Relaxed structures: Fm-3m Ca(110) on P21/c MoO2(10-1)

5 cells of Ca(110) on 4 of MoO2(10-1), with [001] along [101]; the film is strained by +0.2% and −0.9% in the plane and +0.1% along its normal. The learned potential PET-MAD placed the film on the substrate, for up to three pairs of terminations. DFT then relaxed up to 6 Å on each side of the interface, with the rest of the substrate held and the rest of the film rigid, and the same atoms of each slab alone.

The interface (Ca30Mo40O80), relaxed in r2SCAN+rVV10:
150
Lattice="0 5.5687 0 -19.4606 0 0 0 0 35.84" pbc="T T F"
O -16.958 3.88 6.659
O -12.093 3.88 6.659
O -7.228 3.88 6.659
O -2.363 3.88 6.659
O -16.457 1.195 6.957
O -11.591 1.195 6.957
O -6.726 1.195 6.957
O -1.861 1.195 6.957
Mo -17.015 5.237 7.977
Mo -12.15 5.237 7.977
Mo -7.285 5.237 7.977
Mo -2.42 5.237 7.977
Mo -16.96 2.646 8.123
Mo -12.094 2.646 8.123
Mo -7.229 2.646 8.123
Mo -2.364 2.646 8.123
O -18.116 1.166 8.85
O -13.25 1.166 8.85
O -8.385 1.166 8.85
O -3.52 1.166 8.85
O -18.16 3.983 9.013
O -13.294 3.983 9.013
O -8.429 3.983 9.013
O -3.564 3.983 9.013
O -15.675 5.324 9.275
O -10.809 5.324 9.275
O -5.944 5.324 9.275
O -1.079 5.324 9.275
O -15.594 2.633 9.4
O -10.729 2.633 9.4
O -5.864 2.633 9.4
O -0.999 2.633 9.4
Mo -19.45 1.041 10.384
Mo -14.585 1.041 10.384
Mo -9.72 1.041 10.384
Mo -4.855 1.041 10.384
Mo -14.636 4.136 10.505
Mo -9.771 4.136 10.505
Mo -4.906 4.136 10.505
Mo -0.041 4.136 10.505
O -18.491 2.561 11.364
O -13.626 2.561 11.364
O -8.761 2.561 11.364
O -3.896 2.561 11.364
O -18.378 5.424 11.524
O -13.513 5.424 11.524
O -8.648 5.424 11.524
O -3.783 5.424 11.524
O -15.973 1.197 11.703
O -11.107 1.197 11.703
O -6.242 1.197 11.703
O -1.377 1.197 11.703
O -16.06 4.048 11.861
O -11.195 4.048 11.861
O -6.33 4.048 11.861
O -1.464 4.048 11.861
Mo -17.066 2.472 12.764
Mo -12.201 2.472 12.764
Mo -7.336 2.472 12.764
Mo -2.471 2.472 12.764
Mo -16.99 0.005 12.927
Mo -12.125 0.005 12.927
Mo -7.26 0.005 12.927
Mo -2.395 0.005 12.927
O -18.005 3.984 13.829
O -13.146 3.99 13.789
O -3.379 3.993 13.788
O -13.264 1.296 13.941
O -3.51 1.286 13.941
O -8.277 4.007 13.85
O -18.093 1.28 13.96
O -8.377 1.311 13.992
O -15.691 2.614 14.141
O -5.935 2.64 14.125
O -1.071 2.604 14.137
O -10.823 2.682 14.188
O -15.579 5.488 14.297
O -5.823 5.49 14.29
O -0.969 5.455 14.302
O -10.714 5.541 14.35
Mo -14.569 3.903 15.148
Mo -19.436 3.881 15.201
Mo -4.801 3.917 15.162
Mo -9.69 3.969 15.242
Mo -14.638 1.444 15.313
Mo -4.894 1.45 15.305
Mo -0.006 1.419 15.293
Mo -9.753 1.515 15.374
O -13.623 5.415 16.122
O -18.509 5.376 16.224
O -3.867 5.461 16.204
O -8.745 5.513 16.339
O -13.538 2.708 16.397
O -3.778 2.698 16.372
O -18.413 2.651 16.455
O -8.649 2.784 16.508
O -15.985 4.09 16.538
O -1.407 4.02 16.646
O -6.114 4.051 16.583
O -1.393 1.338 16.711
O -11.127 4.244 16.691
O -6.189 1.387 16.806
O -15.938 1.32 16.909
O -11.186 1.476 16.966
Mo -17.182 5.319 17.6
Mo -2.462 5.466 17.552
Mo -2.445 2.708 17.711
Mo -16.961 2.932 17.725
Mo -7.086 5.351 17.651
Mo -12.532 5.513 17.656
Mo -7.2 2.94 17.788
Mo -12.263 3.119 17.795
Ca -9.85 0.087 18.242
O -8.149 1.418 18.916
O -13.138 1.45 18.881
O -18.204 4.063 18.918
O -13.561 4.305 18.875
O -17.553 1.199 18.981
O -8.287 4.226 19.003
O -2.156 1.271 19.149
O -2.171 4.182 19.142
Ca -15.008 0.384 19.439
Ca -0.101 0.094 19.544
Ca -3.982 5.554 19.922
Ca -9.361 2.818 20.317
Ca -7.392 0.065 20.494
Ca -17.476 2.854 20.729
Ca -13.24 2.954 20.659
Ca -1.968 2.782 20.97
Ca -5.62 2.852 21.886
Ca -11.235 0.084 23.096
Ca -19.174 0.098 23.405
Ca -15.223 0.103 23.371
Ca -3.596 0.078 23.566
Ca -7.47 0.095 23.831
Ca -17.158 2.88 25.425
Ca -13.266 2.88 25.425
Ca -9.374 2.88 25.425
Ca -5.482 2.88 25.425
Ca -1.59 2.88 25.425
Ca -19.111 0.089 27.358
Ca -15.219 0.089 27.358
Ca -11.327 0.089 27.358
Ca -7.435 0.089 27.358
Ca -3.543 0.089 27.358
Ca -17.17 2.873 29.25
Ca -13.278 2.873 29.25
Ca -9.386 2.873 29.25
Ca -5.494 2.873 29.25
Ca -1.602 2.873 29.25

The strained slab of Fm-3m Ca(110) alone (Ca30), relaxed in r2SCAN+rVV10:
30
Lattice="0 5.5687 0 -19.4606 0 0 0 0 23.04" pbc="T T F"
Ca -19.066 0.052 6.723
Ca -15.173 0.053 6.723
Ca -11.283 0.052 6.725
Ca -7.391 0.052 6.72
Ca -3.496 0.051 6.727
Ca -17.114 2.838 8.601
Ca -13.222 2.836 8.602
Ca -9.329 2.838 8.601
Ca -5.439 2.836 8.599
Ca -1.546 2.838 8.602
Ca -19.056 0.058 10.522
Ca -15.162 0.058 10.517
Ca -11.267 0.058 10.521
Ca -7.375 0.058 10.519
Ca -3.487 0.058 10.521
Ca -17.108 2.844 12.495
Ca -13.216 2.844 12.495
Ca -9.324 2.844 12.495
Ca -5.432 2.844 12.495
Ca -1.539 2.844 12.495
Ca -19.061 0.053 14.428
Ca -15.169 0.053 14.428
Ca -11.277 0.053 14.428
Ca -7.384 0.053 14.428
Ca -3.492 0.053 14.428
Ca -17.12 2.838 16.32
Ca -13.228 2.838 16.32
Ca -9.336 2.838 16.32
Ca -5.444 2.838 16.32
Ca -1.551 2.838 16.32
